Relaxed structures from a DFT study of an O vacancy in amorphous InGaZnO4 (cooled at 270 K/ps)

They can include metastable forms and reference structures, such as a clean host or a free molecule. Learned potentials proposed many of the starting structures, and made any amorphous part.

A periodic cell (Ga24In24O95Zn24, charge +2), relaxed in r2SCAN:
167
Lattice="12.9558 0 0 0 12.9558 0 0 0 12.9558" pbc="T T T"
O 4.6 4.177 0.08
Ga 10.126 5.253 0.365
O 9.476 6.96 0.355
Zn 4.587 11.792 0.392
O 10.512 1.525 0.622
Zn 4.465 2.066 0.713
Ga 1.978 10.527 0.726
Ga 5.307 5.781 0.791
Zn 7.596 3.318 0.911
O 6.07 10.517 1.003
O 0.168 10.653 0.964
Zn 12.041 0.197 1.071
O 11.695 4.578 1.078
O 7.903 12.844 1.147
O 2.532 1.417 1.188
O 3.827 6.853 1.207
O 9.234 4.006 1.379
In 0.432 5.769 1.397
O 10.046 9.93 1.417
O 12.258 7.653 1.513
O 1.783 4.157 1.593
O 4.872 0.218 1.699
Ga 10.85 3 1.793
Zn 10.075 7.977 1.803
O 6.185 2.478 1.887
O 3.225 10.152 1.975
O 12.54 1.855 2.096
Ga 1.318 2.47 2.139
Zn 9.148 11.633 2.166
Ga 6.551 0.659 2.284
O 6.218 5.254 2.329
In 11.818 10.404 2.521
Zn 3.833 8.214 2.575
O 10.996 12.323 2.563
O 5.782 8.425 2.836
Ga 6.158 10.197 2.858
Zn 3.294 0.534 2.958
Ga 5.785 3.699 3.297
O 7.845 10.794 3.328
O 1.001 6.222 3.369
O 10.307 7.223 3.498
Zn 11.451 0.967 3.638
O 10.432 2.615 3.556
Zn 2.719 5.353 3.736
Zn 6.237 6.74 3.669
O 4.037 3.856 3.767
Ga 3.213 10.663 3.816
O 1.73 1.931 3.871
In 12.359 7.397 3.882
O 5.005 11.209 3.913
O 2.134 12.12 3.943
O 7.163 0.525 3.979
O 12.73 9.459 4.004
O 3.074 8.911 4.325
O 4.403 1.334 4.395
O 7.144 3.382 4.524
O 4.415 6.455 4.586
Ga 3.109 2.643 4.963
Ga 8.269 11.253 5.043
Ga 8.041 1.759 5.107
Zn 10.989 3.417 5.148
O 7.526 6.603 5.062
In 9.315 7.675 5.278
O 9.273 12.832 5.319
In 1.249 0.353 5.448
O 12.125 0.714 5.412
In 5.447 12.789 5.35
O 2.294 4.39 5.511
O 9.345 9.82 5.485
Ga 4.03 8 5.598
In 8.096 4.715 5.851
O 11.474 7.754 5.901
Zn 12.44 9.527 5.883
O 9.339 2.811 6.076
Zn 4.023 5.333 6.189
O 12.067 4.423 6.269
O 5.338 9.107 6.331
Ga 10.817 12.76 6.337
O 6.972 11.52 6.369
O 6.807 1.334 6.545
O 2.498 1.649 6.472
O 9.698 5.886 6.589
Ga 0.924 4.63 6.726
O 4.006 12.046 6.707
O 11.464 11.098 6.781
O 3.188 7.004 6.902
O 1.004 9.537 7.042
Ga 11.531 6.215 7.057
O 0.412 6.348 7.298
O 8.482 8.217 7.44
Ga 6.657 8.33 7.374
In 9.836 9.868 7.542
O 0.949 12.558 7.552
O 7.232 4.314 7.652
O 4.567 4.369 7.723
In 7.852 12.861 7.718
In 5.887 2.733 7.849
O 9.94 0.532 7.865
Zn 10.457 2.488 7.874
In 4.657 10.514 7.887
O 5.792 6.886 8.006
In 1.703 7.884 7.995
In 2.999 0.373 8.131
O 1.652 3.976 8.256
Zn 8.916 6.479 8.369
In 0.03 10.719 8.42
O 12.244 2.201 8.702
O 11.445 9.219 8.677
O 4.654 1.428 8.772
Ga 0.055 0.591 8.877
O 3.365 9.129 8.915
O 8.773 11.125 8.899
Ga 6.235 5.303 8.975
O 10.843 6.467 8.955
O 6.262 9.423 8.963
O 9.717 3.712 9.138
In 3.151 5.099 9.13
O 4.035 11.813 9.549
O 7.515 0.83 9.574
O 11.878 12.251 9.613
In 4.851 7.858 9.737
O 1.65 0.97 9.827
O 7.722 6.088 9.786
O 1.957 6.78 9.781
In 9.828 12.663 9.948
In 0.893 3.099 9.964
O 6.263 3.517 9.97
Ga 10.771 4.914 10.049
Zn 7.862 9.728 10.042
Ga 11.034 8.229 10.131
O 4.803 5.838 10.203
O 1.004 10.552 10.236
In 5.393 0.434 10.404
In 8.259 2.845 10.357
O 12.55 4.724 10.447
O 9.244 8.342 10.536
In 2.986 10.331 10.732
O 2.745 3.921 10.849
Ga 0.614 6.188 10.878
O 10.057 1.496 10.998
Zn 4.702 3.454 11.15
O 12.237 7.388 11.242
Zn 12.592 11.385 11.335
O 9.659 4.983 11.541
In 8.233 6.79 11.63
O 4.385 8.795 11.603
O 11.358 9.856 11.575
O 4.142 1.553 11.781
Zn 11.801 1.758 11.851
O 5.871 12.1 11.864
O 9.058 12.092 11.949
O 0.578 2.52 11.963
O 7.688 9.765 12.035
In 1.987 0.875 12.063
O 12.864 0.009 12.342
O 7.715 2.199 12.291
Zn 9.636 9.931 12.377
O 1.51 6.134 12.527
O 1.819 9.078 12.508
O 2.802 11.739 12.495
Ga 9.032 0.933 12.639
Zn 3.024 7.574 12.565
O 6.425 6.918 12.738
Ga 7.323 11.494 12.724
Zn 2.564 4.36 12.752
In 12.716 8.752 12.761
Zn 5.993 8.828 12.874

A periodic cell (Ga24In24O95Zn24, charge +2), relaxed in HSE06:
167
Lattice="12.9558 0 0 0 12.9558 0 0 0 12.9558" pbc="T T T"
O 4.622 4.217 0.072
Ga 10.103 5.287 0.412
O 9.413 6.973 0.412
Zn 4.613 11.822 0.369
O 10.534 1.548 0.593
Zn 4.471 2.042 0.711
Ga 5.314 5.846 0.733
Ga 1.988 10.516 0.7
Zn 7.601 3.306 0.862
O 6.088 10.534 0.986
O 0.182 10.62 0.978
Zn 12.033 0.205 1.06
O 11.678 4.598 1.072
O 3.839 6.907 1.145
O 7.917 12.865 1.149
O 2.557 1.396 1.194
O 9.226 3.995 1.38
In 0.42 5.751 1.376
O 12.244 7.621 1.505
O 10.044 9.976 1.455
O 1.75 4.145 1.554
O 4.898 0.22 1.707
Ga 10.872 3.018 1.775
Zn 10.023 8.029 1.824
O 6.175 2.519 1.871
O 12.576 1.849 2.036
O 3.212 10.151 1.97
Ga 1.344 2.461 2.124
Zn 9.146 11.695 2.243
Ga 6.565 0.698 2.271
O 6.165 5.325 2.295
Zn 3.845 8.235 2.539
In 11.828 10.459 2.528
O 11.011 12.361 2.591
Ga 6.152 10.221 2.84
O 5.778 8.456 2.859
Zn 3.289 0.512 2.961
Ga 5.627 3.792 3.2
O 0.941 6.195 3.355
O 7.816 10.837 3.368
O 10.577 2.684 3.548
O 10.275 7.21 3.487
Zn 11.591 1.051 3.633
O 3.873 3.81 3.633
Zn 6.226 6.763 3.674
Zn 2.639 5.34 3.761
In 12.318 7.389 3.834
Ga 3.214 10.64 3.811
O 1.687 1.884 3.863
O 4.991 11.221 3.899
O 7.2 0.617 3.958
O 12.668 9.437 3.988
O 2.136 12.089 3.958
O 3.092 8.893 4.317
O 4.381 1.326 4.398
O 6.801 3.575 4.593
O 4.396 6.41 4.581
Ga 3.056 2.613 4.938
Ga 7.714 2.003 5.043
O 7.486 6.676 5.108
Ga 8.185 11.124 5.129
Zn 10.829 3.477 5.217
In 9.339 7.625 5.29
O 12.154 0.587 5.387
In 5.397 12.777 5.356
In 1.269 0.288 5.474
O 2.253 4.341 5.531
O 9.3 9.726 5.517
Ga 4.051 7.974 5.576
O 9.189 12.61 5.617
O 9.087 2.923 5.875
In 7.971 4.799 5.9
O 11.489 7.685 5.881
Zn 12.443 9.463 5.877
Zn 3.973 5.311 6.194
O 5.366 9.064 6.316
O 6.861 11.523 6.399
Ga 10.859 12.701 6.361
O 6.69 1.36 6.521
O 2.489 1.609 6.467
O 11.995 4.283 6.456
O 9.684 5.867 6.581
O 3.965 12.011 6.697
Ga 0.891 4.554 6.773
O 11.49 11.033 6.794
O 3.214 7.003 6.897
O 0.992 9.483 7.046
Ga 11.524 6.169 7.085
O 0.415 6.298 7.251
Ga 6.687 8.296 7.357
O 8.502 8.202 7.495
In 7.971 12.948 7.536
In 9.856 9.84 7.55
O 0.971 12.522 7.587
O 7.215 4.294 7.711
O 4.541 4.365 7.727
In 4.719 10.507 7.845
O 10.082 0.638 7.857
In 5.84 2.746 7.867
O 5.834 6.867 8.022
In 1.706 7.837 7.96
In 3.022 0.342 8.128
Zn 10.686 2.488 8.109
O 1.675 3.97 8.296
Zn 8.946 6.487 8.412
In 0.039 10.676 8.412
O 11.452 9.203 8.7
O 4.642 1.423 8.786
O 8.809 11.162 8.833
O 12.399 2.141 8.863
O 3.384 9.137 8.868
O 6.282 9.414 8.938
Ga 0.145 0.503 8.979
Ga 6.254 5.306 9.027
O 10.871 6.444 8.954
In 3.17 5.106 9.145
O 9.757 3.723 9.181
O 7.578 0.845 9.451
O 4.101 11.79 9.522
O 11.875 12.211 9.621
In 4.855 7.878 9.688
O 7.758 6.04 9.823
O 1.946 6.772 9.755
O 1.742 0.905 9.874
In 9.822 12.682 9.895
In 0.98 3.088 10.017
O 6.252 3.503 9.986
Zn 7.888 9.761 10.004
Ga 10.803 4.941 10.098
O 4.805 5.878 10.198
Ga 11.04 8.271 10.182
O 1.035 10.584 10.213
In 8.242 2.809 10.28
In 5.408 0.418 10.371
O 12.582 4.705 10.464
O 9.241 8.342 10.514
In 3.01 10.343 10.675
O 2.784 3.939 10.862
Ga 0.617 6.188 10.872
O 10.09 1.486 10.96
Zn 4.711 3.424 11.177
O 12.247 7.389 11.245
Zn 12.599 11.353 11.329
O 4.382 8.829 11.548
O 9.71 5.067 11.575
In 8.26 6.813 11.633
O 11.365 9.825 11.608
O 4.167 1.533 11.785
Zn 11.84 1.73 11.828
O 9.082 12.116 11.935
O 5.914 12.159 11.861
O 0.629 2.472 11.972
O 7.714 9.822 12.007
In 2.014 0.839 12.081
O 7.759 2.204 12.24
O 12.878 12.93 12.344
Zn 9.652 10.016 12.417
O 1.507 6.145 12.52
Zn 3.02 7.6 12.511
O 1.8 9.083 12.485
O 2.828 11.723 12.482
Ga 9.077 0.954 12.596
O 6.437 6.968 12.691
Ga 7.348 11.532 12.726
Zn 2.603 4.401 12.765
In 12.724 8.723 12.79
Zn 6.007 8.877 12.798

A periodic cell (Ga24In24O95Zn24), relaxed in r2SCAN:
167
Lattice="12.9558 0 0 0 12.9558 0 0 0 12.9558" pbc="T T T"
O 4.487 4.391 0.127
Ga 10.232 5.185 0.438
Zn 4.555 11.904 0.424
O 9.473 6.848 0.453
O 10.566 1.296 0.666
Zn 4.431 2.251 0.662
Ga 1.872 10.776 0.74
Zn 7.604 3.46 0.753
Ga 5.253 5.977 0.895
O 5.991 10.562 1.004
O 7.889 12.766 1.125
Zn 12.248 0.03 1.248
O 2.532 1.609 1.263
O 9.396 3.779 1.275
O 3.729 6.998 1.251
O 9.962 9.773 1.308
O 11.75 4.731 1.397
O 0.298 11.255 1.412
O 12.236 7.934 1.491
O 1.697 4.357 1.643
O 4.9 0.358 1.687
In 0.421 6.05 1.719
O 6.215 2.615 1.827
Ga 10.939 2.841 1.843
O 3.193 10.322 1.935
O 12.594 1.882 2.011
Zn 10.014 7.878 1.954
Zn 9.142 11.434 2.002
Ga 6.619 0.785 2.182
Ga 1.279 2.651 2.178
In 11.879 10.043 2.34
O 6.185 5.424 2.377
Zn 3.719 8.426 2.49
O 10.921 12.024 2.561
Zn 3.353 0.772 2.947
Ga 6.134 10.286 2.852
O 5.57 8.584 3.103
Ga 5.825 3.811 3.253
O 7.862 10.725 3.31
O 1.538 6.704 3.396
O 10.348 2.388 3.563
Zn 10.758 0.535 3.716
O 4.063 3.939 3.668
Zn 6.295 6.897 3.695
Ga 3.185 10.911 3.724
Zn 2.987 5.53 3.839
O 7.234 0.673 3.904
O 1.692 2.207 3.944
O 4.994 11.345 3.897
O 2.215 12.399 3.975
O 12.929 9.838 4.072
O 2.97 9.161 4.325
O 4.465 1.482 4.422
O 7.18 3.528 4.495
In 9.673 7.572 4.494
O 4.613 6.566 4.778
O 7.774 6.692 4.809
In 1.047 8.15 4.86
Ga 8.036 1.933 5.047
Ga 3.186 2.781 4.986
Ga 8.487 11.13 4.961
O 9.464 12.731 5.128
Zn 11.239 2.976 5.171
O 11.941 7.615 5.309
In 5.57 12.892 5.267
In 1.108 0.587 5.357
O 9.604 9.661 5.431
O 11.963 0.926 5.454
Ga 4.111 8.215 5.483
Zn 11.769 9.684 5.572
O 2.579 4.519 5.687
In 8.293 4.868 5.684
O 12.379 4.294 5.926
O 9.386 2.857 6.061
O 9.987 6.039 6.093
O 7.15 11.483 6.192
O 2.683 7.364 6.332
O 2.468 1.722 6.432
Ga 11.78 6.093 6.385
O 5.29 9.26 6.39
Ga 10.762 12.853 6.444
O 6.895 1.388 6.507
Zn 4.155 5.619 6.466
Ga 1.09 4.526 6.798
O 0.666 9.314 6.83
O 11.307 11.163 6.834
O 4.375 12.342 6.912
O 0.38 6.188 7.382
O 0.923 12.562 7.439
Ga 6.441 8.341 7.543
O 7.561 5.005 7.571
O 8.243 8.241 7.581
In 9.632 9.783 7.569
O 4.902 4.289 7.686
In 7.692 12.704 7.75
O 9.726 0.528 7.889
Zn 10.257 2.479 7.944
O 5.3 6.923 7.915
In 1.583 7.888 8.027
In 4.631 10.628 8.003
In 2.954 0.528 8.097
In 6.128 2.543 8.088
In 12.896 10.665 8.243
O 1.74 3.759 8.305
Zn 8.749 6.427 8.27
O 12.132 2.149 8.542
O 11.282 9.26 8.663
Ga 0.019 0.567 8.79
Ga 6.232 5.413 8.836
O 3.238 9.262 8.805
O 10.551 6.505 8.911
O 8.661 11.096 8.946
O 4.274 1.962 9.002
O 6.08 9.426 9.06
O 9.686 3.769 9.183
O 6.862 0.816 9.274
In 3.518 3.997 9.321
O 11.853 12.228 9.523
O 3.872 11.993 9.565
O 1.545 1.038 9.771
O 6.578 3.647 9.827
O 7.402 6.557 9.81
O 2.198 6.963 9.757
In 4.318 7.637 9.751
Ga 10.823 5.01 9.935
Ga 10.955 8.023 9.948
In 0.634 3.079 9.954
Zn 7.768 9.517 10.045
O 0.945 10.541 10.048
In 9.849 12.595 9.956
O 12.588 4.844 10.184
O 4.746 5.576 10.159
In 5.122 0.598 10.501
In 2.876 10.429 10.704
In 8.469 3.308 10.838
Ga 0.943 6.029 10.773
O 12.465 7.396 10.791
O 9.319 8.347 10.792
O 2.191 4.412 10.938
O 10.043 1.462 10.982
Zn 12.611 11.37 11.257
Zn 5.619 4.418 11.481
O 4.172 8.817 11.529
O 9.936 4.923 11.558
O 3.912 1.676 11.831
In 8.088 6.671 11.778
O 11.469 9.924 11.76
O 9.004 12.056 11.868
O 5.78 12.181 11.855
Zn 11.75 1.604 11.968
O 0.438 2.546 11.962
O 7.554 9.792 11.983
In 1.899 0.968 12.115
O 7.361 4.695 12.236
O 7.7 2.001 12.301
Zn 9.625 9.69 12.308
O 12.914 12.931 12.293
In 12.741 8.469 12.495
O 2.789 11.851 12.461
O 1.311 6.461 12.627
O 1.683 9.322 12.57
Ga 7.273 11.527 12.621
Ga 9.062 0.84 12.656
Zn 2.87 7.759 12.66
Zn 5.845 8.995 12.715
Zn 2.488 4.522 12.838
O 6.257 7.143 12.817

A periodic cell (Ga24In24O95Zn24), relaxed in r2SCAN:
167
Lattice="12.9558 0 0 0 12.9558 0 0 0 12.9558" pbc="T T T"
O 4.493 4.397 0.144
Zn 4.587 11.938 0.337
Ga 10.23 5.212 0.425
O 9.463 6.873 0.466
Zn 4.435 2.24 0.641
O 10.576 1.287 0.651
Zn 7.612 3.453 0.742
Ga 1.884 10.753 0.749
Ga 5.283 5.995 0.879
O 5.976 10.578 0.968
O 7.9 12.77 1.099
Zn 12.252 0.016 1.219
O 2.546 1.608 1.244
O 9.416 3.773 1.226
O 3.74 6.991 1.242
O 9.959 9.754 1.328
O 11.756 4.738 1.366
O 0.303 11.244 1.409
O 12.229 7.929 1.498
O 4.895 0.338 1.661
O 1.708 4.371 1.681
In 0.409 6.056 1.741
O 6.204 2.602 1.795
Ga 10.968 2.852 1.806
O 12.614 1.875 1.95
Zn 9.962 7.862 2.014
O 3.144 10.241 1.974
Zn 9.144 11.439 1.998
Ga 6.611 0.769 2.152
Ga 1.29 2.644 2.162
In 11.881 10.031 2.323
O 6.183 5.424 2.375
Zn 3.698 8.372 2.547
O 10.924 12.023 2.566
Ga 6.103 10.281 2.819
Zn 3.34 0.729 2.923
O 5.581 8.562 3.059
Ga 5.811 3.796 3.227
O 7.835 10.732 3.281
O 10.422 2.429 3.543
O 1.466 6.695 3.466
Zn 10.796 0.566 3.692
O 4.064 3.943 3.706
Zn 6.263 6.88 3.725
Zn 2.937 5.508 3.833
Ga 3.152 10.858 3.751
O 7.207 0.621 3.871
O 1.67 2.18 3.926
O 4.962 11.313 3.89
O 2.191 12.362 3.963
O 12.863 9.737 4.082
O 4.426 1.461 4.395
O 7.197 3.462 4.417
O 2.928 9.117 4.388
In 9.623 7.529 4.588
O 4.562 6.567 4.769
O 7.72 6.629 4.876
Ga 8.442 11.17 4.931
Ga 8.032 1.863 5.019
Ga 3.151 2.768 4.975
In 0.96 8.094 4.97
O 9.434 12.775 5.103
Zn 11.225 3.032 5.185
In 5.535 12.88 5.248
In 1.106 0.565 5.349
O 11.965 0.93 5.436
O 9.538 9.691 5.418
O 11.76 7.623 5.53
Ga 4.093 8.198 5.537
Zn 11.638 9.691 5.513
O 2.451 4.496 5.641
In 8.216 4.772 5.7
O 9.371 2.816 6.03
O 12.217 4.338 6.147
O 7.134 11.484 6.195
O 9.812 6.004 6.339
O 2.45 1.716 6.425
O 2.735 7.301 6.445
O 5.298 9.251 6.404
Ga 10.75 12.873 6.414
O 6.857 1.361 6.455
Zn 4.008 5.604 6.454
Ga 1.015 4.554 6.824
Ga 11.623 6.165 6.75
O 0.742 9.292 6.837
O 11.294 11.174 6.793
O 4.334 12.314 6.878
O 0.402 6.247 7.42
O 0.917 12.554 7.422
O 7.363 4.526 7.537
O 8.282 8.237 7.58
Ga 6.483 8.375 7.554
In 9.623 9.819 7.56
O 4.764 4.351 7.692
In 7.687 12.739 7.725
O 9.732 0.55 7.865
Zn 10.27 2.506 7.929
In 6.186 2.656 7.999
O 5.409 6.945 7.975
In 4.659 10.641 8.009
In 2.978 0.538 8.086
In 1.616 7.908 8.104
Zn 8.841 6.393 8.171
In 12.902 10.669 8.185
O 1.72 3.791 8.319
O 12.128 2.136 8.567
O 11.287 9.277 8.634
Ga 0.029 0.557 8.782
Ga 6.224 5.383 8.82
O 10.723 6.501 8.793
O 3.286 9.261 8.824
O 4.318 1.973 8.94
O 8.675 11.132 8.934
O 6.14 9.475 9.063
O 6.933 0.897 9.242
O 9.692 3.818 9.16
In 3.517 3.991 9.345
O 11.854 12.215 9.499
O 3.901 12.01 9.561
O 7.615 6.313 9.695
O 1.562 1.028 9.753
O 2.215 6.998 9.843
In 4.342 7.639 9.776
O 6.479 3.604 9.893
Ga 10.848 5.028 9.933
Ga 10.992 8.05 9.93
In 9.859 12.649 9.928
In 0.641 3.066 9.953
O 0.952 10.512 10.002
Zn 7.811 9.614 10.054
O 12.595 4.822 10.247
O 4.784 5.609 10.182
In 5.187 0.662 10.451
O 9.32 8.306 10.736
In 2.883 10.443 10.691
In 8.426 3.347 10.791
Ga 0.958 6.014 10.803
O 12.465 7.376 10.791
O 10.062 1.51 10.961
O 2.207 4.413 10.965
Zn 12.603 11.329 11.218
Zn 5.602 4.393 11.501
O 9.92 5.018 11.528
O 4.191 8.846 11.538
In 8.123 6.641 11.724
O 11.46 9.868 11.724
O 3.928 1.661 11.807
O 9.019 12.097 11.828
O 5.829 12.206 11.792
Zn 11.768 1.586 11.952
O 0.461 2.519 11.957
O 7.61 9.803 11.996
In 1.913 0.946 12.096
O 7.363 4.705 12.241
O 7.706 2.018 12.271
Zn 9.637 9.612 12.327
O 12.917 12.894 12.258
In 12.751 8.44 12.502
O 1.677 9.325 12.547
O 2.797 11.836 12.467
Ga 9.075 0.871 12.621
Ga 7.307 11.553 12.593
O 1.306 6.469 12.657
Zn 2.884 7.78 12.662
Zn 5.869 9.002 12.713
O 6.274 7.144 12.751
Zn 2.506 4.549 12.872

A periodic cell (Ga24In24O95Zn24), relaxed in HSE06:
167
Lattice="12.9558 0 0 0 12.9558 0 0 0 12.9558" pbc="T T T"
O 4.49 4.407 0.119
Ga 10.233 5.166 0.437
O 9.473 6.825 0.436
Zn 4.547 11.911 0.445
O 10.566 1.306 0.652
Zn 4.427 2.228 0.657
Ga 1.87 10.772 0.727
Zn 7.62 3.462 0.752
Ga 5.241 5.987 0.902
O 5.99 10.561 1.009
O 7.882 12.771 1.132
O 3.736 7.028 1.242
Zn 12.257 0.025 1.253
O 2.53 1.597 1.255
O 9.401 3.784 1.306
O 9.972 9.776 1.304
O 11.752 4.734 1.396
O 0.295 11.229 1.4
O 12.252 7.932 1.48
O 1.687 4.343 1.62
O 4.908 0.377 1.699
In 0.421 6.034 1.701
O 6.231 2.626 1.839
Ga 10.943 2.832 1.844
Zn 10.017 7.873 1.927
O 3.2 10.352 1.921
O 12.601 1.884 1.989
Zn 9.145 11.434 2.009
Ga 6.626 0.799 2.199
Ga 1.283 2.644 2.166
In 11.875 10.046 2.34
O 6.162 5.44 2.386
Zn 3.754 8.46 2.469
O 10.929 12.025 2.545
Ga 6.145 10.293 2.854
Zn 3.345 0.776 2.958
O 5.585 8.596 3.115
Ga 5.827 3.827 3.252
O 7.868 10.726 3.322
O 1.53 6.676 3.371
O 10.368 2.37 3.554
Zn 10.735 0.514 3.73
O 4.069 3.928 3.682
Zn 6.303 6.907 3.708
Ga 3.195 10.919 3.716
O 7.231 0.708 3.927
O 1.705 2.187 3.929
Zn 2.979 5.517 3.856
O 5 11.352 3.895
O 2.211 12.388 3.987
O 12.913 9.834 4.066
O 2.976 9.167 4.293
O 4.46 1.462 4.446
O 7.153 3.576 4.532
In 9.677 7.563 4.465
O 4.613 6.568 4.797
O 7.788 6.701 4.811
In 1.054 8.151 4.793
Ga 3.185 2.762 4.984
Ga 8.493 11.091 4.98
Ga 7.979 1.983 5.076
O 9.491 12.662 5.125
Zn 11.231 2.955 5.165
O 11.994 7.593 5.258
In 5.568 12.881 5.28
In 1.102 0.574 5.353
O 11.967 0.894 5.464
Ga 4.082 8.212 5.48
O 9.598 9.625 5.466
Zn 11.8 9.65 5.604
O 2.608 4.502 5.702
In 8.303 4.9 5.709
O 12.426 4.262 5.864
O 10.042 6.008 5.993
O 9.37 2.861 6.056
O 7.151 11.496 6.19
Ga 11.827 6.053 6.274
O 2.612 7.399 6.264
O 2.45 1.704 6.424
Zn 4.229 5.561 6.438
O 5.256 9.247 6.398
Ga 10.763 12.82 6.446
O 6.879 1.394 6.534
Ga 1.102 4.505 6.788
O 0.618 9.313 6.851
O 11.301 11.139 6.859
O 4.366 12.332 6.918
O 0.365 6.15 7.357
O 0.917 12.55 7.439
O 7.569 5.101 7.575
Ga 6.408 8.348 7.56
O 8.21 8.276 7.639
In 9.638 9.77 7.589
O 4.927 4.261 7.698
In 7.692 12.697 7.75
O 9.718 0.511 7.881
O 5.273 6.92 7.924
Zn 10.249 2.458 7.963
In 1.546 7.859 7.978
In 4.594 10.616 7.997
In 2.937 0.518 8.085
In 6.096 2.497 8.129
O 1.745 3.74 8.293
In 12.883 10.653 8.267
Zn 8.709 6.484 8.36
O 12.133 2.134 8.537
O 11.267 9.252 8.695
Ga 0.019 0.556 8.785
Ga 6.225 5.404 8.84
O 3.21 9.246 8.788
O 8.668 11.103 8.94
O 4.244 1.948 9.011
O 10.506 6.511 8.973
O 6.052 9.458 9.047
O 9.68 3.755 9.193
O 6.801 0.763 9.261
In 3.507 3.98 9.311
O 11.851 12.226 9.525
O 3.846 11.971 9.559
O 2.152 6.958 9.716
In 4.256 7.611 9.727
O 1.543 1.031 9.753
O 6.593 3.643 9.812
In 0.63 3.074 9.932
Ga 10.819 4.997 9.941
O 7.346 6.563 9.861
Ga 10.937 8.026 9.989
Zn 7.741 9.534 10.038
In 9.852 12.575 9.953
O 12.589 4.838 10.144
O 4.717 5.557 10.139
O 0.943 10.545 10.054
In 5.076 0.555 10.497
In 2.864 10.414 10.692
In 8.471 3.323 10.844
Ga 0.926 6.02 10.764
O 12.43 7.368 10.839
O 9.293 8.354 10.814
O 2.183 4.405 10.914
O 10.048 1.424 10.966
Zn 12.61 11.369 11.262
Zn 5.63 4.452 11.477
O 4.149 8.797 11.495
O 9.966 4.852 11.572
O 3.898 1.65 11.827
In 8.065 6.689 11.805
O 11.466 9.915 11.75
O 0.44 2.526 11.919
O 8.994 12.051 11.871
O 5.768 12.201 11.877
Zn 11.753 1.585 11.965
O 7.527 9.815 11.972
In 1.892 0.964 12.104
O 7.371 4.704 12.234
O 7.733 2.017 12.297
Zn 9.615 9.716 12.304
O 12.929 12.923 12.304
O 2.787 11.835 12.448
In 12.732 8.479 12.501
Ga 9.073 0.837 12.64
O 1.325 6.434 12.612
O 1.67 9.311 12.573
Ga 7.258 11.54 12.63
Zn 2.855 7.752 12.652
Zn 5.831 9.003 12.687
Zn 2.492 4.527 12.818
O 6.253 7.152 12.836
